Relaxed crystal structures

Rb2LiSbCl6 (Fm-3m), relaxed in r2SCAN+rVV10:
{"group": "Fm-3m", "cell": {"a": 10.291}, "sites": [["Rb", "8c", 0.25, 0.25, 0.25], ["Li", "4a", 0, 0, 0], ["Sb", "4b", 0.5, 0.5, 0.5], ["Cl", "24e", 0.2445, 0, 0]]}

BaSrBiSbO6 (R3), relaxed in r2SCAN+rVV10:
{"group": "R3", "cell": {"a": 6.039, "c": 14.415}, "sites": [["Ba", "3a", 0, 0, 0], ["Sr", "3a", 0, 0, 0.4891], ["Bi", "3a", 0, 0, 0.7487], ["Sb", "3a", 0, 0, 0.2489], ["O", "9b", 0.0327, 0.5763, 0.9981], ["O", "9b", 0.1024, 0.3653, 0.8376]]}

Ba8Y3BiSb4O24 (Pm-3m), relaxed in r2SCAN+rVV10:
{"group": "Pm-3m", "cell": {"a": 8.45}, "sites": [["Ba", "8g", 0.2507, 0.2507, 0.2507], ["Bi", "1a", 0, 0, 0], ["Y", "3c", 0, 0.5, 0.5], ["Sb", "1b", 0.5, 0.5, 0.5], ["Sb", "3d", 0.5, 0, 0], ["O", "6e", 0.2674, 0, 0], ["O", "6f", 0.264, 0.5, 0.5], ["O", "12h", 0.2367, 0.5, 0]]}
